Relaxed structures from a DFT study of Al on Si's site next to B on Si's site in SiC (P63mc); 4H polytype

They can include metastable forms, forms that only their symmetry keeps from distorting, and reference structures, such as a clean host or a free molecule. Many lattices were held, and may come from another functional. Learned potentials proposed many of the starting structures, and made any amorphous part.

A supercell with the defect (1 Al, 1 B, 48 C and 46 Si atoms), relaxed in r2SCAN:
96
Lattice="9.2337 5.3311 0 -9.2337 5.3311 0 0 5.3311 10.0772" pbc="T T T"
Si 1.547 2.681 -0.001
Si 4.616 2.67 0.003
Si -6.159 5.337 0.001
Si 3.081 5.335 0
Si -1.538 7.992 0
Si 1.538 7.999 0.003
C -1.539 2.649 1.936
C 1.54 2.669 1.894
C -6.154 5.332 1.892
C -3.076 5.328 1.887
C -0.002 5.328 1.887
C 3.076 5.332 1.892
C 6.159 5.336 1.869
C -4.615 7.996 1.891
C -1.539 7.993 1.889
C 1.537 7.995 1.892
C 4.616 8 1.892
C -0.004 10.666 1.871
Si -0.011 1.782 2.517
Si -4.611 4.445 2.526
Si -1.539 4.42 2.513
Si 1.533 4.445 2.527
Si 4.62 4.446 2.512
Si -6.159 7.111 2.52
Si -3.077 7.101 2.517
Si -0.001 7.101 2.519
Si 3.081 7.111 2.52
Si 6.166 7.114 2.516
Si -1.54 9.775 2.501
Si 1.536 9.776 2.512
C -1.537 4.44 4.413
C 1.526 4.449 4.43
C -6.155 7.109 4.414
C -3.076 7.107 4.413
C 0 7.106 4.414
C 3.081 7.109 4.414
C 6.15 7.104 4.416
C -4.618 9.774 4.41
C -1.538 9.783 4.404
C 1.544 9.772 4.411
C 4.632 9.782 4.429
C 0.009 12.432 4.417
Si 3.073 5.333 5.039
Si -7.696 7.998 5.038
Si -4.616 7.997 5.033
Si -1.537 7.985 5.026
Si 1.542 7.995 5.034
Si 4.622 8 5.037
Si 7.696 7.992 5.027
Si -3.082 10.664 5.032
Si 0.007 10.66 5.033
Si 3.087 10.665 5.04
Si -3.047 5.337 5.065
Si -0.028 5.335 5.067
C -4.626 7.994 6.915
C 1.549 7.991 6.916
C 4.623 8.009 6.924
C -1.542 8.128 6.891
C -6.18 10.666 6.929
C -3.083 10.675 6.915
C 0.001 10.666 6.917
C 3.1 10.667 6.929
C -1.538 13.322 6.92
C 1.529 13.336 6.925
C -0.108 5.373 6.965
C 6.261 10.709 6.962
Si 1.496 6.219 7.568
Si -6.16 8.885 7.564
Si -3.11 8.88 7.58
Si 0.036 8.868 7.583
Si 3.084 8.887 7.563
Si 6.173 8.886 7.564
Si -1.539 11.54 7.562
Si -4.63 11.555 7.566
Si 1.556 11.551 7.568
Si 4.663 11.553 7.567
Si -0.012 14.215 7.566
B -1.532 5.88 7.658
C -1.535 6.071 9.253
C -3.157 8.922 9.421
C 0.081 8.922 9.423
C 6.157 8.872 9.449
C 1.541 6.228 9.456
C -6.173 8.89 9.455
C 3.095 8.89 9.455
C -1.539 11.546 9.45
C -4.621 11.563 9.453
C 1.547 11.56 9.453
C 4.613 11.56 9.455
C 0.003 14.197 9.451
Si -0.003 5.334 10.046
Al -1.543 7.974 10.02
Si 6.156 10.672 10.047
Si -4.626 8.014 10.075
Si -3.088 10.656 10.071
Si 0.007 10.657 10.072

A supercell with the defect (1 Al, 1 B, 48 C and 46 Si atoms), relaxed in HSE06:
96
Lattice="9.2337 5.3311 0 -9.2337 5.3311 0 0 5.3311 10.0772" pbc="T T T"
Si 1.55 2.678 0
Si -6.158 5.333 0.001
Si 3.082 5.332 0
Si -4.617 7.996 0.002
Si -1.538 7.989 -0.001
Si 1.539 7.995 0.003
C -1.539 2.647 1.934
C 1.54 2.668 1.895
C -6.154 5.331 1.894
C -3.076 5.326 1.887
C -0.001 5.327 1.887
C 3.076 5.33 1.894
C 6.158 5.334 1.869
C -4.616 7.994 1.893
C -1.539 7.992 1.891
C 1.538 7.993 1.894
C 4.616 8 1.894
C -0.003 10.664 1.869
Si -0.01 1.781 2.514
Si -4.61 4.444 2.527
Si -1.538 4.418 2.51
Si 1.533 4.444 2.527
Si 4.62 4.444 2.511
Si -6.158 7.109 2.52
Si -3.078 7.098 2.515
Si 0.001 7.098 2.516
Si 3.082 7.109 2.52
Si 6.166 7.113 2.514
Si -1.539 9.776 2.494
Si 1.537 9.775 2.511
C -1.538 4.438 4.411
C 1.525 4.451 4.432
C -6.156 7.109 4.416
C -3.077 7.105 4.415
C 0.001 7.104 4.416
C 3.081 7.109 4.415
C 6.149 7.105 4.415
C -4.619 9.774 4.411
C -1.538 9.792 4.4
C 1.544 9.773 4.412
C 4.633 9.783 4.431
C 0.009 12.434 4.415
Si 3.07 5.334 5.04
Si -7.696 8 5.036
Si -4.618 7.998 5.032
Si -1.537 7.992 4.99
Si 1.543 7.996 5.033
Si 4.62 8.001 5.036
Si 7.696 7.992 5.025
Si -3.086 10.669 5.028
Si 0.009 10.666 5.028
Si 3.087 10.666 5.04
Si -3.045 5.333 5.066
Si -0.031 5.332 5.068
C -4.626 7.993 6.916
C 1.549 7.99 6.917
C 4.623 8.009 6.923
C -1.54 8.244 6.851
C -6.185 10.666 6.931
C -3.084 10.683 6.912
C 0 10.674 6.913
C 3.104 10.667 6.931
C -1.538 13.321 6.921
C 1.529 13.335 6.925
C -0.115 5.371 6.969
C 6.269 10.706 6.966
Si 1.49 6.218 7.573
Si -6.164 8.887 7.567
Si -3.137 8.901 7.589
Si 0.061 8.89 7.592
Si 3.086 8.888 7.565
Si 6.17 8.879 7.567
Si -1.54 11.546 7.564
Si -4.638 11.559 7.568
Si 1.561 11.556 7.57
Si 4.666 11.552 7.573
Si -0.012 14.209 7.569
B -1.536 5.801 7.682
C -1.537 6.06 9.249
C -3.16 8.923 9.422
C 0.082 8.923 9.425
C 1.54 6.226 9.459
C -6.174 8.888 9.457
C 3.095 8.888 9.457
C 6.153 8.865 9.453
C -1.539 11.544 9.452
C -4.625 11.561 9.455
C 1.549 11.559 9.455
C 4.614 11.558 9.458
C 0.004 14.194 9.454
Si -0.002 5.327 10.044
Al -1.541 7.964 10.011
Si 6.157 10.662 10.044
Si -4.627 8.01 10.076
Si -3.088 10.656 10.071
Si 0.011 10.656 10.071

A supercell with the defect (1 Al, 1 B, 48 C and 46 Si atoms), relaxed in PBEsol:
96
Lattice="9.2337 5.3311 0 -9.2337 5.3311 0 0 5.3311 10.0772" pbc="T T T"
Si 1.545 2.68 0
Si 4.616 2.681 0.003
Si -6.16 5.341 0
Si 3.076 5.34 0
Si -1.541 8.002 0.001
Si 1.531 8.005 0.003
C 1.539 2.668 1.894
C -6.153 5.333 1.89
C -3.076 5.328 1.886
C -0.004 5.327 1.887
C 3.075 5.333 1.89
C 6.164 5.337 1.871
C -4.614 7.998 1.888
C -1.539 7.993 1.887
C 1.536 7.996 1.89
C 4.617 8 1.893
C -0.008 10.665 1.872
C -1.539 2.652 1.952
Si -0.01 1.78 2.526
Si -4.612 4.446 2.529
Si -1.541 4.427 2.525
Si 1.532 4.445 2.529
Si 4.62 4.449 2.512
Si -6.159 7.112 2.522
Si -3.077 7.104 2.521
Si -0.004 7.103 2.523
Si 3.08 7.112 2.521
Si 6.162 7.114 2.527
Si -1.541 9.77 2.518
Si 1.533 9.778 2.512
C -1.536 4.445 4.419
C 1.529 4.446 4.428
C -6.155 7.107 4.413
C -3.076 7.106 4.409
C 0.002 7.105 4.411
C 3.084 7.107 4.412
C 6.152 7.098 4.423
C -4.616 9.772 4.407
C -1.537 9.758 4.42
C 1.545 9.771 4.408
C 4.632 9.778 4.428
C 0.01 12.427 4.423
Si 3.078 5.33 5.039
Si -7.695 7.995 5.043
Si -4.614 7.994 5.033
Si 1.543 7.991 5.032
Si 4.625 7.997 5.042
Si 7.698 7.994 5.03
Si -3.075 10.654 5.039
Si 0.003 10.651 5.039
Si 3.085 10.662 5.039
Si -3.052 5.343 5.072
Si -0.017 5.34 5.075
Si -1.536 7.966 5.073
C -4.626 7.994 6.913
C 1.549 7.99 6.913
C 4.631 8.01 6.929
C -3.074 10.645 6.921
C -0.006 10.641 6.922
C -6.168 10.665 6.927
C 3.092 10.666 6.927
C -1.538 13.324 6.92
C 1.526 13.338 6.929
C -0.103 5.392 6.963
C -1.545 7.889 6.965
C 6.254 10.725 6.96
B -1.512 6.132 7.585
Si 1.505 6.213 7.556
Si -3.072 8.841 7.565
Si 0.001 8.833 7.564
Si -6.156 8.881 7.56
Si 3.084 8.884 7.56
Si 6.186 8.917 7.556
Si -4.61 11.547 7.56
Si -1.537 11.538 7.556
Si 1.54 11.543 7.56
Si 4.659 11.551 7.556
Si -0.017 14.243 7.558
C -1.531 6.098 9.245
C 1.543 6.227 9.449
C -3.155 8.92 9.418
C 0.08 8.916 9.415
C 6.162 8.888 9.444
C -4.615 11.567 9.45
C -1.542 11.55 9.447
C 1.538 11.557 9.449
C 4.609 11.563 9.45
C -0.001 14.204 9.447
C -6.173 8.89 9.452
C 3.093 8.893 9.452
Si -0.017 5.347 10.045
Al -1.552 7.987 10.047
Si 6.164 10.697 10.046
Si -4.628 8.018 10.075
Si -3.088 10.659 10.072
Si -0.004 10.659 10.075

A supercell with the defect (1 Al, 1 B, 48 C and 46 Si atoms), relaxed in RPBE:
96
Lattice="9.2337 5.3311 0 -9.2337 5.3311 0 0 5.3311 10.0772" pbc="T T T"
Si 1.545 2.679 0
Si 4.616 2.68 0.003
Si -6.16 5.341 0
Si 3.076 5.34 -0.001
Si -1.541 8.001 0.001
Si 1.532 8.005 0.003
C 1.539 2.668 1.894
C -6.153 5.333 1.891
C -3.076 5.328 1.886
C -0.004 5.327 1.887
C 3.075 5.333 1.89
C 6.164 5.337 1.872
C -4.614 7.998 1.889
C -1.539 7.993 1.887
C 1.536 7.996 1.89
C 4.617 8 1.893
C -0.008 10.665 1.873
C -1.539 2.652 1.951
Si -0.01 1.78 2.526
Si -4.612 4.446 2.529
Si -1.541 4.427 2.525
Si 1.532 4.445 2.529
Si 4.62 4.449 2.512
Si -6.159 7.112 2.522
Si -3.077 7.104 2.521
Si -0.004 7.103 2.523
Si 3.08 7.112 2.521
Si 6.163 7.114 2.527
Si -1.54 9.77 2.518
Si 1.533 9.778 2.513
C -1.536 4.445 4.419
C 1.529 4.446 4.428
C -6.156 7.107 4.413
C -3.076 7.106 4.409
C 0.002 7.105 4.411
C 3.084 7.107 4.412
C 6.152 7.098 4.423
C -4.616 9.772 4.407
C -1.537 9.758 4.42
C 1.544 9.771 4.408
C 4.631 9.778 4.428
C 0.009 12.427 4.423
Si 3.078 5.33 5.038
Si -7.695 7.995 5.042
Si -4.614 7.994 5.032
Si 1.543 7.991 5.032
Si 4.625 7.998 5.042
Si 7.698 7.994 5.03
Si -3.075 10.654 5.039
Si 0.003 10.651 5.039
Si 3.085 10.662 5.039
Si -3.052 5.342 5.071
Si -0.017 5.34 5.074
Si -1.537 7.967 5.072
C -4.627 7.994 6.914
C 1.549 7.99 6.913
C 4.63 8.01 6.928
C -3.074 10.646 6.921
C -0.006 10.641 6.922
C -6.168 10.664 6.928
C 3.092 10.665 6.927
C -1.538 13.324 6.921
C 1.526 13.337 6.929
C -0.101 5.39 6.962
C -1.545 7.894 6.964
C 6.251 10.724 6.959
B -1.512 6.128 7.587
Si 1.506 6.213 7.556
Si -3.073 8.842 7.565
Si 0.002 8.834 7.564
Si -6.156 8.881 7.56
Si 3.085 8.884 7.56
Si 6.185 8.916 7.557
Si -4.61 11.547 7.56
Si -1.537 11.538 7.557
Si 1.54 11.543 7.56
Si 4.658 11.551 7.556
Si -0.016 14.242 7.558
C -1.531 6.098 9.247
C 1.544 6.228 9.449
C -3.154 8.92 9.418
C 0.079 8.915 9.415
C 6.162 8.887 9.444
C -1.542 11.55 9.447
C -4.615 11.567 9.45
C 1.538 11.558 9.449
C 4.609 11.563 9.45
C -0.001 14.205 9.447
C -6.173 8.89 9.452
C 3.093 8.893 9.452
Si -0.016 5.347 10.046
Al -1.552 7.988 10.047
Si 6.163 10.696 10.047
Si -4.627 8.018 10.075
Si -3.088 10.659 10.072
Si -0.004 10.659 10.075
